Relaxed point defects in Tl2Te5O13 (P-1)

Each is one defect in a periodic cell, named by the atoms that it adds and removes. Nearby atoms may have rearranged, and its site needn't be the most stable one. Unless it was free, the lattice is the bulk crystal's, which may come from another functional.

Te in place of one O atom (O77Te31Tl12, charge +6), loosely relaxed in r2SCAN+rVV10:
120
Lattice="-9.1845 -8.5173 -0.2194 7.5401 0.4189 10.4964 -11.3229 8.1856 0.0465" pbc="T T T"
Te -9.642 -3.549 0.093
Te -18.58 0.664 0.225
O -10.14 1.488 0.159
Te -14.102 4.788 0.241
Te -7.269 4.979 0.249
O -7.843 -5.667 0.341
O -3.239 1.736 0.25
O -12.643 2.705 0.51
O -5.758 2.97 0.654
O -12.549 -4.08 0.914
O -5.676 -4.004 1.047
O -10.323 4.161 1.044
Te -13.01 -2.089 1.15
Te -10.735 6.031 1.254
Te -6.188 -1.597 1.36
O -10.452 -6.223 1.863
O -13.542 -0.021 1.972
O -6.438 0.138 1.966
Te -15.426 0.228 2.008
O -7.206 -7.65 2.051
O -14.598 -2.485 2.108
Te -9.409 0.726 2.065
Te -2.57 0.912 2.065
O -15.144 2.072 2.142
O -8.307 2.259 2.124
O -7.781 -2.31 2.175
O -0.966 -2.259 2.232
O -11.813 -2.318 2.581
Tl -12.83 2.125 2.668
Tl -6.042 2.154 2.716
O -9.509 5.966 2.686
O -5.018 -2.12 2.776
Tl -8.412 -6.039 2.885
O -10.767 1.67 2.973
O -3.808 2.002 2.967
O -9.396 -4.134 3.139
Tl -11.624 -4.493 3.203
Tl -4.715 -4.276 3.28
O -2.484 -4.159 3.283
Tl -9.198 3.895 3.421
O -6.937 4.111 3.385
O -6.913 -4.387 3.892
O -15.735 -0.084 3.856
O -8.79 0.129 3.893
O -1.861 0.301 3.9
Te -8.215 -2.935 4.045
Te -1.457 -2.868 4.233
O -11.308 4.076 4.273
Te -5.947 5.407 4.324
O -4.442 4.208 4.371
Te -11.687 -1.046 4.746
Te -4.769 -0.874 4.848
O -13.334 1.401 4.787
O -6.413 1.5 4.845
Te 2.021 -0.837 4.942
O -4.656 -5.698 4.974
O -10.831 -2.717 5.044
O 0.446 1.529 5.036
O -3.925 -2.583 5.117
O -9.002 2.674 5.246
O -8.477 5.64 5.224
O -2.075 2.816 5.276
O -13.39 -1.511 5.423
O -6.457 -1.425 5.465
Te -15.012 0.934 5.47
Te -8.124 1.004 5.484
O 0.298 -1.32 5.56
Te -1.335 1.095 5.567
O -8.5 -4.195 5.949
O -1.691 -4.002 6.021
Te -11.503 2.958 6.232
O -6.142 4.291 6.151
Te -7.048 -5.396 6.277
O -10.999 -0.147 6.304
Te -4.648 3.066 6.281
O -4.095 -0.043 6.469
O 2.628 -0.014 6.543
O -6.017 -3.975 6.97
Tl -3.716 -3.699 7.041
O -10.521 4.289 7.139
O -3.625 4.399 7.137
Tl -8.196 4.49 7.127
Tl -1.34 4.58 7.154
O -9.018 -1.831 7.252
O -3.602 -5.924 7.394
O -2.192 -1.658 7.459
Tl -6.861 -1.93 7.647
O -7.949 2.314 7.59
O -6.752 6.526 7.557
Tl -0.025 -1.719 7.72
O -1.165 2.378 7.739
Tl -4.553 6.405 7.79
Te -10.302 -0.752 8.081
O -12.116 2.31 8.05
O -5.2 2.568 8.207
O -4.682 -2.072 8.3
Te -3.501 -0.593 8.319
O -13.7 -0.053 8.341
O 1.608 2.599 8.318
O 2.098 -2.012 8.417
Te 3.348 -0.563 8.434
O -6.46 0.097 8.409
O -2.354 6.349 8.375
Te -2.454 -6.452 8.822
O 0.202 0.164 8.823
Te -6.794 1.834 9.016
O -2.821 -4.118 9.162
Te -0.03 1.984 9.211
O -0.456 4.377 9.34
O -7.368 4.193 9.358
O -7.221 -2.707 9.749
O -0.327 -2.856 9.785
Te 1.241 -4.233 9.941
O -4.866 5.602 9.925
Te -5.802 -4.776 10.011
O -9.727 -1.415 10.055
Te -3.503 3.442 10.06
O -2.797 -1.445 10.192
O 3.978 -1.288 10.25
O -9.374 1.844 10.357

Te in place of one O atom (O77Te31Tl12, charge -2), loosely relaxed in r2SCAN+rVV10:
120
Lattice="-9.1845 -8.5173 -0.2194 7.5401 0.4189 10.4964 -11.3229 8.1856 0.0465" pbc="T T T"
Te -9.637 -3.717 0.024
O -10.009 1.529 0.238
Te -14.028 4.794 0.156
Te -7.978 -6.881 0.294
Te -7.226 4.942 0.271
O -3.502 1.501 0.483
O -12.41 2.901 0.572
O -5.816 2.967 0.698
O -5.478 -4.113 0.769
O -12.538 -4.224 0.986
Te -12.957 -1.863 1.187
Te -6.204 -1.747 1.248
O -10.003 4.251 1.176
Te -10.881 6.524 1.301
O -0.423 0.003 1.572
O -13.15 -0.067 1.69
O -6.511 0.007 1.843
Te -15.909 0.583 1.807
O -14.793 2.1 1.832
O -7.768 -2.476 2.087
O -14.562 -2.441 2.096
Te -9.366 0.716 2.089
O -12.367 5.643 2.107
O -8.24 2.226 2.192
O -1.574 2.342 2.244
Te -2.646 0.813 2.316
O -5.924 -6.481 2.399
O -11.761 -2.285 2.59
O -5.025 -2.243 2.642
Tl -12.787 2.003 2.614
Tl -6.057 2.057 2.713
O -9.78 6.318 2.874
Tl -4.871 -4.502 2.996
O -10.707 1.685 2.993
Tl -8.445 -6.583 3.187
Tl -11.597 -4.484 3.179
O -9.386 -4.223 3.167
O -2.589 -4.212 3.253
O -3.987 1.823 3.266
Tl -9.228 4.053 3.36
O -6.955 4.176 3.355
O -15.467 0.026 3.647
O -8.771 0.136 3.93
Te -8.298 -2.974 4.011
Te -1.518 -2.901 4.043
O -11.355 4.053 4.136
O -6.834 -4.192 4.156
O -1.859 0.383 4.179
Te -5.902 5.513 4.193
O -4.415 4.338 4.293
Te -11.634 -0.996 4.779
O -13.269 1.43 4.791
O -4.586 -5.64 4.903
Te -4.849 -0.906 4.907
Te 1.923 -0.796 4.946
O -6.437 1.465 4.876
O -10.817 -2.674 5.075
O -3.996 -2.575 5.14
O -8.939 2.737 5.22
O -8.533 5.683 5.179
O -13.349 -1.484 5.4
Te -15.011 0.937 5.354
O -6.551 -1.384 5.542
Te -8.149 1.037 5.536
O -2.111 2.941 5.452
O 0.263 -1.363 5.611
O -1.723 -3.958 5.912
Te -1.55 1.179 5.941
O 0.272 1.487 5.903
O -8.569 -4.126 5.997
O -6.131 4.351 6.135
Te -7.141 -5.39 6.164
Te -11.611 2.948 6.152
O -10.932 -0.118 6.331
Te -4.653 3.104 6.256
O -4.251 -0.084 6.527
O 2.653 0.036 6.524
Tl -3.803 -3.849 6.933
O -6.089 -4.047 7.014
O -10.537 4.267 6.997
Tl -8.209 4.441 7.053
O -3.651 4.459 7.139
O -3.578 -6.027 7.186
Tl -1.367 4.62 7.195
O -9.039 -1.749 7.306
O -2.236 -1.709 7.413
O -6.689 6.728 7.467
O -7.765 2.287 7.558
Tl -6.9 -1.96 7.699
Tl -0.056 -1.9 7.755
Tl -4.548 6.408 7.777
O -0.971 -5.682 7.888
O -1.361 2.417 7.95
O -13.255 -0.018 8.027
O -5.036 2.403 8.034
Te -10.316 -0.712 8.233
O 1.535 2.548 8.244
O -4.713 -2.165 8.271
O 2.154 -2.02 8.279
Te -3.517 -0.716 8.358
Te 3.319 -0.526 8.376
O -2.317 6.336 8.406
O -6.612 0.027 8.659
Te -2.486 -6.583 8.757
O 0.047 0.102 8.772
O -2.983 -4.237 9.14
Te -6.657 1.862 9.077
O -7.046 4.249 9.129
Te -0.021 1.93 9.212
O -0.452 4.317 9.393
O -0.432 -2.996 9.673
O -7.198 -2.85 9.715
Te 1.49 -4.771 9.8
O -4.821 5.763 9.9
O -9.609 -1.463 10.022
Te -5.755 -4.899 10.152
O -2.813 -1.561 10.157
O 3.992 -1.295 10.169
O -8.67 1.877 10.152
Te -3.207 3.643 10.26

Te in place of one O atom (O77Te31Tl12, charge -4), loosely relaxed in r2SCAN+rVV10:
120
Lattice="-9.1845 -8.5173 -0.2194 7.5401 0.4189 10.4964 -11.3229 8.1856 0.0465" pbc="T T T"
Te -9.538 -3.717 0.026
O -17.021 1.249 0.06
O -10.081 1.596 0.237
O -3.31 1.551 0.176
Te -14.064 4.631 0.229
O -8.1 -5.546 0.267
Te -7.364 4.929 0.393
O -12.534 2.815 0.535
O -5.627 -4.039 0.644
O -5.777 2.878 0.655
O -12.56 -4.269 0.973
Te -6.236 -1.617 1.147
Te -12.823 -1.879 1.178
O -10.181 4.275 1.194
Te -10.879 6.568 1.376
O -12.616 -0.042 1.498
Te -15.935 0.434 1.543
O -15.049 2.116 1.612
O -6.849 0.122 1.657
O -0.103 0.107 1.807
O -10.589 -6.18 1.87
O -7.747 -2.517 1.889
Te -2.398 0.761 2.122
Te -9.556 0.897 2.054
O -14.413 -2.335 2.213
O -8.348 2.355 2.206
O -12.421 5.75 2.195
O -5.021 -1.829 2.548
O -11.683 -2.385 2.59
Tl -13.061 1.854 2.615
Tl -6.071 1.999 2.611
Tl -8.109 -6.248 2.734
O -17.293 0.47 2.764
O -9.756 6.217 2.894
O -3.853 1.783 2.964
O -10.868 1.884 2.971
Tl -11.69 -4.694 3.072
Tl -5.178 -4.488 3.072
O -2.533 -4.359 3.306
O -9.59 -4.043 3.295
O -6.887 4.236 3.309
Tl -9.256 4.047 3.407
Te -9.225 -2.236 3.454
O -14.684 0.285 3.483
O -1.824 0.246 3.975
O -8.875 0.362 3.994
Te -1.553 -2.978 4.079
Te -5.862 5.509 4.215
O -11.315 4.12 4.318
O -4.372 4.3 4.377
Te -4.492 -0.739 4.68
O -6.379 1.767 4.747
Te 1.866 -0.828 4.903
O -6.365 -0.85 5.025
Te -11.68 -0.567 4.959
O -4.492 -5.784 5.118
O -4.027 -2.513 5.103
O -10.52 -2.099 5.062
O -8.533 5.677 5.145
Te -7.036 -2.871 5.202
O -13.149 1.465 5.165
Te -14.912 0.774 5.323
O -2.126 2.708 5.303
O -8.892 2.814 5.306
O -7.97 -4.704 5.449
O -13.251 -1.43 5.51
Te -7.997 1.135 5.518
O 0.431 1.343 5.506
O 0.207 -1.455 5.562
Te -1.395 1.028 5.75
O -1.743 -4.021 6.065
O -6.131 4.334 6.143
Te -11.57 2.935 6.241
Te -6.867 -5.958 6.333
Te -4.606 3.15 6.284
O -4.097 0.033 6.398
O 2.566 -0.189 6.584
O -11.102 0.15 6.589
Tl -3.791 -3.993 6.928
O -5.929 -4.492 7.11
O -10.531 4.275 7.113
Tl -8.199 4.443 7.061
O -3.607 4.473 7.122
Tl -1.012 4.573 7.071
O -2.21 -1.654 7.378
O -6.626 6.605 7.483
O -3.6 -6.228 7.554
O -7.766 2.25 7.579
Tl -0.026 -1.842 7.7
Tl -7.099 -1.869 7.828
O -8.933 -0.639 7.831
Tl -4.452 6.395 7.872
O -0.866 -5.852 8.001
O -1.391 1.98 7.951
O -4.74 -2.222 8.056
O -11.46 -2.117 8.206
O -5.049 2.526 8.195
Te -3.577 -0.744 8.286
O 1.428 2.462 8.287
O 2.216 -2.141 8.361
Te 3.399 -0.664 8.434
O -6.166 0.055 8.522
Te -10.605 -0.508 8.605
O -13.527 -0.163 8.64
O 0.309 -0.034 8.942
Te -2.405 -6.518 8.988
Te -6.612 1.835 9.037
O -2.906 -4.241 9.147
O -7.131 4.113 9.205
Te -0.115 1.769 9.281
O -0.405 -2.885 9.577
O -0.577 4.242 9.615
O -7.368 -2.74 9.813
Te 1.093 -4.763 9.931
O -4.839 5.551 9.944
Te -5.753 -4.879 10.076
O -2.882 -1.607 10.1
O 4.095 -1.39 10.177
Te -3.332 3.724 10.227
O -9.852 -1.463 10.289

Te in place of one O atom (O77Te31Tl12, charge +3, atomic moments summing to 0.9 μB), loosely relaxed in r2SCAN+rVV10:
120
Lattice="-9.1845 -8.5173 -0.2194 7.5401 0.4189 10.4964 -11.3229 8.1856 0.0465" pbc="T T T"
Te -9.6 -3.616 0.093
O -10.309 1.446 0.199
Te -14.175 4.815 0.2
O -3.608 1.551 0.316
Te -7.266 4.974 0.294
O -7.664 -5.649 0.379
O -12.703 2.788 0.512
Te -18.328 0.69 0.618
O -5.888 3.021 0.66
O -5.493 -3.965 0.786
O -12.591 -4.18 0.943
O -10.427 4.164 1.127
Te -12.903 -2.036 1.226
Te -10.764 6.039 1.211
Te -6.377 -1.631 1.306
O -10.804 -6.231 1.749
O -6.911 0.131 1.747
Te -15.287 0.138 1.947
O -7.875 -2.53 2.1
O -13.267 -0.18 2.061
Te -9.468 0.749 2.083
Te -2.828 0.853 2.075
O -14.888 1.956 2.056
O -8.396 2.318 2.072
O -14.484 -2.569 2.157
O -17.326 0.721 2.194
O -0.941 -2.085 2.293
O -11.674 -2.403 2.595
O -9.491 6.047 2.627
O -5.178 -1.9 2.72
Tl -6.208 2.042 2.65
Tl -12.783 2.15 2.69
Tl -8.712 -6.718 2.836
Tl -11.638 -4.6 3.141
O -10.747 1.774 3.056
O -4.051 1.887 3.062
O -9.437 -4.432 3.232
Tl -4.807 -4.355 3.157
O -2.435 -4.105 3.238
Tl -9.222 3.95 3.408
O -6.933 4.099 3.404
O -15.502 -0.154 3.82
O -8.827 0.19 3.909
O -1.874 0.424 3.945
Te -8.408 -3.09 4.058
O -6.945 -4.331 4.192
Te -1.484 -2.811 4.198
O -11.293 4.168 4.284
Te -5.945 5.413 4.317
O -4.397 4.222 4.441
Te -11.653 -1.049 4.803
O -6.442 1.455 4.797
Te -4.849 -0.89 4.884
Te 2.02 -0.803 4.904
O -13.278 1.43 4.86
O -4.603 -5.741 5.079
O -10.82 -2.718 5.13
O -4.006 -2.575 5.134
O -8.462 5.685 5.178
O 0.215 1.699 5.331
O -8.939 2.733 5.275
O -2.382 2.801 5.387
O -13.357 -1.512 5.47
O -6.552 -1.354 5.539
O 0.307 -1.279 5.527
Te -14.965 0.879 5.483
Te -8.128 1.014 5.512
Te -1.517 1.114 5.719
O -8.588 -4.1 6.028
O -1.715 -3.991 6.022
Te -7.115 -5.347 6.14
Te -11.536 2.979 6.182
Te -4.571 3.129 6.22
O -6.122 4.355 6.155
O -10.997 -0.126 6.355
O -4.177 -0.055 6.52
O 2.67 0.049 6.462
O -6.065 -4.005 6.982
Tl -3.788 -3.832 6.978
O -10.506 4.32 7.04
Tl -8.181 4.45 7.063
O -3.65 4.451 7.185
Tl -1.36 4.645 7.28
O -9.038 -1.729 7.358
O -2.216 -1.675 7.423
O -3.542 -6.041 7.469
O -7.665 2.278 7.515
O -6.71 6.678 7.503
Tl -6.872 -1.93 7.679
Tl -0.064 -1.784 7.679
O -1.312 2.412 7.799
Tl -4.558 6.477 7.853
O -0.753 -5.787 8.018
Te -10.356 -0.69 8.192
O -4.682 -2.166 8.289
O 2.119 -2 8.271
Te -3.537 -0.666 8.327
O 1.503 2.646 8.28
Te 3.305 -0.516 8.38
O -4.981 2.473 8.412
O -13.386 -0.035 8.488
O -2.361 6.364 8.45
O -6.345 0.036 8.605
O 0.193 0.172 8.651
Te -2.343 -6.423 8.888
O -2.817 -4.156 9.145
Te -6.675 1.825 9.081
Te -0.055 1.96 9.165
O -7.254 4.227 9.225
O -0.536 4.375 9.437
O -0.341 -2.909 9.71
O -7.229 -2.789 9.729
Te 1.275 -4.332 9.801
Te -5.885 -4.804 10.048
Te -3.576 3.428 10.021
O -4.903 5.677 9.964
O -9.681 -1.391 10.097
O -9.34 1.849 10.091
O -2.761 -1.508 10.212
O 3.943 -1.249 10.173

Te in place of one O atom (O77Te31Tl12, charge +5, atomic moments summing to 0.8 μB), loosely relaxed in r2SCAN+rVV10:
120
Lattice="-9.1845 -8.5173 -0.2194 7.5401 0.4189 10.4964 -11.3229 8.1856 0.0465" pbc="T T T"
Te -9.619 -3.594 0.115
O -10.237 1.453 0.159
Te -14.149 4.796 0.203
O -7.703 -5.827 0.321
Te -18.309 0.492 0.324
O -3.382 1.696 0.284
Te -7.265 5.043 0.279
O -12.689 2.724 0.499
O -5.808 3.052 0.668
O -12.546 -4.083 0.95
O -5.615 -4.088 1.008
O -10.405 4.135 1.086
Te -12.971 -2.022 1.206
Te -10.786 6.007 1.226
Te -6.251 -1.647 1.325
O -10.6 -6.195 1.845
O -6.553 0.119 1.831
O -13.431 -0.067 2.047
Te -15.376 0.198 1.979
Te -9.437 0.748 2.05
O -14.56 -2.505 2.13
O -7.818 -2.389 2.143
O -17.7 0.524 2.085
Te -2.665 0.905 2.086
O -15.075 2.041 2.14
O -8.332 2.283 2.056
O -0.997 -2.193 2.255
O -11.776 -2.32 2.627
O -5.072 -2.105 2.75
Tl -6.108 2.109 2.673
Tl -12.82 2.158 2.673
O -9.537 5.981 2.65
Tl -8.445 -6.258 2.882
O -10.746 1.75 2.981
O -3.91 1.962 3.015
Tl -11.617 -4.528 3.181
O -9.405 -4.212 3.201
Tl -4.755 -4.287 3.255
O -2.524 -4.122 3.257
Tl -9.23 3.9 3.399
O -6.944 4.105 3.389
O -15.657 -0.1 3.839
O -8.788 0.178 3.871
O -1.871 0.343 3.926
O -6.874 -4.314 4.042
Te -8.281 -2.966 4.063
Te -1.493 -2.839 4.214
O -11.351 4.103 4.231
Te -5.958 5.403 4.325
O -4.418 4.227 4.41
Te -11.683 -1.042 4.729
O -13.322 1.433 4.801
O -6.406 1.476 4.806
Te -4.802 -0.883 4.873
Te 1.982 -0.831 4.922
O -4.638 -5.691 4.98
O -10.81 -2.683 5.083
O -3.999 -2.604 5.124
O 0.35 1.583 5.239
O -8.956 2.711 5.244
O -8.491 5.658 5.197
O -2.215 2.82 5.326
O -13.383 -1.488 5.419
O -6.502 -1.364 5.514
Te -15.005 0.927 5.457
Te -8.11 1.015 5.477
O 0.276 -1.34 5.552
Te -1.43 1.111 5.641
O -8.529 -4.131 5.965
O -1.72 -4.008 6.016
Te -7.073 -5.357 6.214
Te -11.545 2.952 6.208
O -6.134 4.312 6.154
O -11.007 -0.098 6.284
Te -4.6 3.108 6.253
O -4.108 -0.067 6.489
O 2.626 0.011 6.496
O -6.037 -3.974 6.987
Tl -3.741 -3.75 7.036
O -10.532 4.278 7.106
Tl -8.21 4.459 7.083
O -3.628 4.452 7.144
Tl -1.339 4.643 7.212
O -9.025 -1.762 7.284
O -3.586 -5.968 7.42
O -2.195 -1.696 7.448
O -7.78 2.291 7.516
O -6.743 6.587 7.506
Tl -6.856 -1.912 7.671
Tl -0.044 -1.773 7.722
O -1.244 2.44 7.776
Tl -4.564 6.444 7.797
Te -10.345 -0.683 8.049
O -12.131 2.304 8.034
O -11.545 -2.122 8.168
O -4.668 -2.116 8.319
O 2.097 -2.005 8.34
Te -3.496 -0.636 8.33
O -5.081 2.558 8.288
O 1.553 2.626 8.275
Te 3.325 -0.544 8.384
O -13.623 -0.062 8.446
O -6.341 0.078 8.487
O 0.146 0.182 8.739
Te -2.434 -6.445 8.861
Te -6.721 1.834 9.028
O -2.82 -4.138 9.172
Te -0.044 1.99 9.18
O -7.345 4.204 9.285
O -0.488 4.454 9.391
O -0.317 -2.947 9.782
O -7.227 -2.664 9.758
Te 1.247 -4.342 9.917
O -4.894 5.613 9.926
Te -5.822 -4.748 10.049
Te -3.55 3.431 10.029
O -9.704 -1.303 10.097
O -9.273 1.76 10.075
O -2.735 -1.477 10.208
O 3.95 -1.278 10.197

Te in place of one O atom (O77Te31Tl12, charge -1, atomic moments summing to 0.8 μB), loosely relaxed in r2SCAN+rVV10:
120
Lattice="-9.1845 -8.5173 -0.2194 7.5401 0.4189 10.4964 -11.3229 8.1856 0.0465" pbc="T T T"
Te -9.663 -3.642 0.038
O -10.011 1.487 0.216
Te -14.033 4.8 0.173
Te -7.946 -7.056 0.318
Te -7.233 4.926 0.27
O -3.457 1.537 0.4
O -12.432 2.851 0.576
O -5.807 2.955 0.681
O -5.461 -4.099 0.819
O -12.532 -4.213 0.965
Te -12.976 -1.853 1.217
O -10.045 4.203 1.172
Te -6.209 -1.743 1.288
Te -10.832 6.442 1.292
O -0.272 -0.017 1.558
O -13.189 -0.077 1.789
Te -15.929 0.573 1.845
O -6.474 0.015 1.871
O -14.814 2.093 1.889
O -14.577 -2.461 2.107
O -7.774 -2.464 2.131
Te -9.366 0.695 2.087
O -12.349 5.659 2.139
Te -2.652 0.826 2.2
O -8.247 2.211 2.182
O -1.535 2.331 2.197
O -5.948 -6.479 2.441
O -11.765 -2.305 2.602
Tl -12.784 2.017 2.642
O -5.027 -2.243 2.684
Tl -6.065 2.079 2.713
O -9.732 6.229 2.855
Tl -8.448 -6.399 3.015
Tl -4.852 -4.501 3.025
O -10.702 1.67 2.988
Tl -11.632 -4.509 3.149
O -9.401 -4.213 3.206
O -3.961 1.844 3.166
O -2.583 -4.209 3.276
Tl -9.241 4.005 3.364
O -6.969 4.164 3.365
O -15.522 0.008 3.698
O -8.774 0.121 3.937
Te -8.307 -2.961 4.059
Te -1.508 -2.905 4.07
O -1.893 0.319 4.077
O -6.851 -4.209 4.157
O -11.36 4.03 4.17
Te -5.916 5.496 4.21
O -4.434 4.311 4.295
Te -11.642 -1.004 4.795
O -13.282 1.42 4.806
O -4.58 -5.63 4.926
Te -4.823 -0.89 4.891
O -6.434 1.468 4.865
Te 1.917 -0.797 4.951
O -10.813 -2.679 5.098
O -3.962 -2.55 5.15
O -8.95 2.724 5.219
O -8.543 5.698 5.207
O -13.355 -1.489 5.422
Te -15.023 0.93 5.368
O -2.135 2.867 5.366
O -6.516 -1.377 5.545
Te -8.143 1.033 5.531
O 0.332 1.543 5.47
O 0.25 -1.325 5.632
Te -1.475 1.132 5.776
O -8.552 -4.127 5.993
O -1.723 -3.972 5.959
O -6.131 4.345 6.146
Te -7.075 -5.347 6.153
Te -11.613 2.937 6.195
Te -4.656 3.087 6.268
O -10.959 -0.12 6.357
O -4.187 -0.035 6.498
O 2.636 0.048 6.519
O -6.063 -3.998 7.013
Tl -3.777 -3.789 6.967
O -10.54 4.255 7.038
O -3.634 4.443 7.127
Tl -8.209 4.454 7.076
O -3.625 -5.99 7.244
Tl -1.362 4.617 7.206
O -9.043 -1.764 7.304
O -2.232 -1.69 7.437
O -6.697 6.715 7.451
O -7.799 2.304 7.573
Tl -6.899 -1.924 7.708
Tl -0.056 -1.914 7.771
O -1.288 2.407 7.849
Tl -4.554 6.391 7.787
O -0.973 -5.719 7.944
O -13.386 -0.025 8.115
O -5.057 2.416 8.051
Te -10.311 -0.72 8.237
O 1.545 2.535 8.199
O -4.71 -2.097 8.27
O 2.154 -2.012 8.292
Te -3.508 -0.652 8.34
Te 3.33 -0.528 8.368
O -2.33 6.348 8.418
O -6.639 0.047 8.662
O 0.074 0.112 8.71
Te -2.538 -6.552 8.771
Te -6.69 1.886 9.089
O -2.985 -4.181 9.154
Te -0.01 1.933 9.176
O -7.068 4.252 9.154
O -0.466 4.31 9.386
O -0.441 -2.978 9.713
O -7.203 -2.866 9.709
Te 1.472 -4.761 9.875
O -4.817 5.724 9.907
O -9.603 -1.476 10.025
Te -5.767 -4.853 10.115
O -2.82 -1.495 10.18
O 4.011 -1.285 10.167
O -8.679 1.889 10.186
Te -3.238 3.59 10.25

Te in place of one O atom (O77Te31Tl12, charge -3, atomic moments summing to 0.9 μB), loosely relaxed in r2SCAN+rVV10:
120
Lattice="-9.1845 -8.5173 -0.2194 7.5401 0.4189 10.4964 -11.3229 8.1856 0.0465" pbc="T T T"
Te -9.567 -3.7 0.015
O -17.035 1.259 0.086
O -8.147 -5.585 0.246
O -10.075 1.596 0.233
O -3.249 1.581 0.158
Te -14.023 4.643 0.237
Te -7.347 4.931 0.38
O -12.521 2.836 0.544
O -5.747 2.878 0.663
O -5.714 -4.092 0.78
O -12.523 -4.254 0.968
Te -12.837 -1.869 1.18
Te -6.262 -1.686 1.157
O -10.151 4.286 1.186
Te -10.84 6.602 1.411
O -12.686 -0.02 1.481
Te -15.961 0.446 1.599
O -6.755 0.058 1.739
O -15.095 2.153 1.69
O -10.53 -6.185 1.928
O -7.811 -2.522 1.875
O -0.03 0.125 1.923
Te -9.534 0.889 2.041
Te -2.356 0.767 2.104
O -14.418 -2.356 2.205
O -8.32 2.334 2.189
O -12.39 5.765 2.197
O -11.684 -2.358 2.592
O -5.07 -2.037 2.582
Tl -13.04 1.877 2.602
Tl -6.049 2.002 2.612
Tl -8.039 -6.111 2.74
O -17.329 0.528 2.805
O -3.826 1.779 2.927
O -9.705 6.207 2.902
O -10.847 1.872 2.96
Tl -11.707 -4.704 3.075
Tl -5.047 -4.447 3.062
O -2.548 -4.324 3.29
O -9.623 -4.046 3.343
O -6.895 4.224 3.309
Tl -9.243 4.035 3.4
Te -9.281 -2.233 3.469
O -14.731 0.245 3.459
O -1.905 0.182 3.973
O -8.871 0.345 3.988
Te -1.538 -2.953 4.082
Te -5.876 5.5 4.215
O -11.323 4.113 4.289
O -4.383 4.293 4.375
Te -4.519 -0.751 4.673
O -6.371 1.735 4.741
Te 1.865 -0.835 4.927
O -4.535 -5.742 5.003
Te -11.705 -0.545 4.952
O -4.021 -2.525 5.089
O -10.557 -2.088 5.066
O -6.375 -0.897 5.078
O -13.185 1.488 5.091
Te -7.084 -2.905 5.193
O -8.534 5.667 5.183
Te -14.941 0.806 5.275
O 0.437 1.314 5.286
O -2.13 2.672 5.287
O -8.894 2.808 5.291
O -7.977 -4.752 5.509
O -13.293 -1.38 5.507
Te -8.003 1.131 5.51
O 0.194 -1.469 5.555
Te -1.363 1 5.687
O -1.732 -4.012 6.041
O -6.138 4.33 6.139
Te -11.553 2.952 6.231
Te -4.613 3.149 6.291
Te -6.81 -5.965 6.365
O -4.061 0.034 6.358
O -11.119 0.169 6.577
O 2.451 -0.207 6.657
Tl -3.756 -3.927 6.941
O -5.887 -4.494 7.118
O -10.522 4.28 7.112
Tl -8.195 4.453 7.087
O -3.615 4.483 7.113
Tl -1.028 4.558 7.061
O -2.21 -1.672 7.382
O -3.569 -6.19 7.464
O -6.661 6.616 7.489
O -7.793 2.26 7.596
Tl -0.01 -1.829 7.712
Tl -7.074 -1.855 7.826
O -8.937 -0.686 7.775
O -1.337 1.975 7.94
Tl -4.469 6.404 7.857
O -0.856 -5.831 7.99
O -4.746 -2.185 8.046
O -11.473 -2.115 8.196
O -5.067 2.556 8.207
Te -3.561 -0.719 8.272
O 1.476 2.4 8.3
O 2.205 -2.161 8.433
Te 3.375 -0.669 8.472
O -6.162 0.079 8.487
Te -10.596 -0.518 8.584
O -13.542 -0.15 8.609
Te -2.415 -6.504 8.939
O 0.275 -0.062 9.017
Te -6.625 1.844 9.04
O -2.93 -4.222 9.132
O -7.147 4.116 9.242
Te -0.097 1.766 9.294
O -0.418 -2.895 9.585
O -0.551 4.24 9.597
O -7.35 -2.735 9.802
O -4.817 5.558 9.929
Te 1.064 -4.78 9.967
Te -5.731 -4.865 10.076
O -2.892 -1.586 10.088
O 4.111 -1.382 10.202
Te -3.31 3.734 10.226
O -9.838 -1.465 10.265
